Relaxed crystal structures

Ca(IO3)2·H2O (P21/c), relaxed in r2SCAN0:
{"group": "P2_1/c", "cell": {"a": 8.415, "b": 9.961, "c": 7.521, "beta": 95.14}, "sites": [["Ca", "4e", 0.2133, 0.0066, 0.1657], ["H", "4e", 0.2175, 0.0818, 0.7847], ["H", "4e", 0.3733, -0.0012, 0.8307], ["I", "4e", 0.0281, 0.6889, 0.0457], ["I", "4e", 0.4879, 0.6849, 0.052], ["O", "4e", 0.0067, 0.6009, 0.8358], ["O", "4e", 0.0203, 0.6421, 0.4619], ["O", "4e", 0.1686, 0.1702, 0.3907], ["O", "4e", 0.3036, 0.0657, 0.8756], ["O", "4e", 0.3402, 0.5632, 0.9765], ["O", "4e", 0.3535, 0.6876, 0.6108], ["O", "4e", 0.4635, 0.1211, 0.2264]]}

Mg(IO3)2·H2O (P21/c), relaxed in r2SCAN0:
{"group": "P2_1/c", "cell": {"a": 8.613, "b": 10.001, "c": 7.787, "beta": 77.32}, "sites": [["Mg", "4e", 0.2873, -0.009, 0.2586], ["H", "4e", 0.166, 0.0793, 1.0046], ["H", "4e", 0.3117, -0.0126, 0.9238], ["I", "4e", 0.0226, 0.6895, 0.0512], ["I", "4e", 0.4948, 0.6829, 0.055], ["O", "4e", 0.0642, 0.5924, 0.8512], ["O", "4e", 0.0199, 0.6504, 0.4551], ["O", "4e", 0.1876, 0.1629, 0.3776], ["O", "4e", 0.2741, 0.0541, 1.0121], ["O", "4e", 0.3486, 0.5742, 0.9965], ["O", "4e", 0.3689, 0.683, 0.6426], ["O", "4e", 0.4954, 0.1063, 0.2396]]}

Ca(BrO3)2·H2O (P21/c), relaxed in r2SCAN0:
{"group": "P2_1/c", "cell": {"a": 8.411, "b": 9.846, "c": 7.412, "beta": 95.76}, "sites": [["Ca", "4e", 0.2141, 0.0041, 0.1813], ["H", "4e", 0.2165, 0.0796, 0.7941], ["H", "4e", 0.3701, -0.0059, 0.8388], ["Br", "4e", 0.0117, 0.6955, 0.0251], ["Br", "4e", 0.4662, 0.6838, 0.0654], ["O", "4e", 0.0053, 0.6106, 0.8335], ["O", "4e", 0.0124, 0.6448, 0.4586], ["O", "4e", 0.1657, 0.1713, 0.4127], ["O", "4e", 0.2969, 0.0551, 0.89], ["O", "4e", 0.3351, 0.5698, 0.9909], ["O", "4e", 0.355, 0.6922, 0.6252], ["O", "4e", 0.4634, 0.1216, 0.2367]]}

Ca(BrO3)2·H2O (P21/c), relaxed in r2SCAN:
{"group": "P2_1/c", "cell": {"a": 8.448, "b": 9.901, "c": 7.445, "beta": 95.61}, "sites": [["Ca", "4e", 0.2138, 0.0048, 0.181], ["H", "4e", 0.216, 0.0786, 0.794], ["H", "4e", 0.3705, -0.0058, 0.8392], ["Br", "4e", 0.0108, 0.6958, 0.0236], ["Br", "4e", 0.4652, 0.6836, 0.0663], ["O", "4e", 0.004, 0.6091, 0.8304], ["O", "4e", 0.0129, 0.643, 0.4556], ["O", "4e", 0.1683, 0.1719, 0.4129], ["O", "4e", 0.2973, 0.0557, 0.8903], ["O", "4e", 0.3329, 0.5681, 0.9919], ["O", "4e", 0.3529, 0.6913, 0.6268], ["O", "4e", 0.4631, 0.1213, 0.2335]]}

Sr(IO3)2·H2O (P21/c), relaxed in r2SCAN0:
{"group": "P2_1/c", "cell": {"a": 8.711, "b": 10.198, "c": 7.682, "beta": 95.45}, "sites": [["Sr", "4e", 0.215, 0.0103, 0.1602], ["H", "4e", 0.2273, 0.0865, 0.7709], ["H", "4e", 0.3745, 0.0018, 0.815], ["I", "4e", 0.0259, 0.687, 0.0405], ["I", "4e", 0.4832, 0.6842, 0.0488], ["O", "4e", 0.0053, 0.5988, 0.8373], ["O", "4e", 0.0242, 0.6485, 0.4573], ["O", "4e", 0.166, 0.1751, 0.4019], ["O", "4e", 0.3117, 0.0704, 0.8586], ["O", "4e", 0.3441, 0.5632, 0.9723], ["O", "4e", 0.3513, 0.6914, 0.5982], ["O", "4e", 0.4716, 0.1252, 0.2322]]}

Mg(BrO3)2·H2O (P21/c), relaxed in r2SCAN0:
{"group": "P2_1/c", "cell": {"a": 8.856, "b": 10.036, "c": 7.728, "beta": 105.42}, "sites": [["Mg", "4e", 0.214, 0.0374, 0.2998], ["H", "4e", 0.1499, 0.0129, 0.9357], ["H", "4e", 0.3026, -0.065, 1.0291], ["Br", "4e", -0.0317, 0.669, -0.0722], ["Br", "4e", 0.4799, 0.6976, -0.0389], ["O", "4e", -0.0042, 0.5527, 0.7887], ["O", "4e", -0.0678, 0.6991, 0.3032], ["O", "4e", 0.2008, 0.1248, 0.5444], ["O", "4e", 0.2139, -0.0168, 1.0502], ["O", "4e", 0.298, 0.643, 0.9126], ["O", "4e", 0.4688, 0.6535, 0.5343], ["O", "4e", 0.4345, 0.1135, 0.3558]]}

Zn(IO3)2·H2O (P21/c), relaxed in r2SCAN0:
{"group": "P2_1/c", "cell": {"a": 8.566, "b": 9.939, "c": 7.801, "beta": 77.08}, "sites": [["Zn", "4e", 0.2839, -0.0058, 0.2525], ["H", "4e", 0.166, 0.0767, 0.9993], ["H", "4e", 0.3158, -0.0143, 0.9211], ["I", "4e", 0.026, 0.6901, 0.0497], ["I", "4e", 0.4941, 0.6808, 0.0579], ["O", "4e", 0.0604, 0.5912, 0.85], ["O", "4e", 0.0244, 0.6489, 0.4528], ["O", "4e", 0.1864, 0.1675, 0.3737], ["O", "4e", 0.2764, 0.0561, 1.0047], ["O", "4e", 0.3492, 0.5688, 1], ["O", "4e", 0.3619, 0.6861, 0.643], ["O", "4e", 0.4968, 0.1074, 0.2341]]}
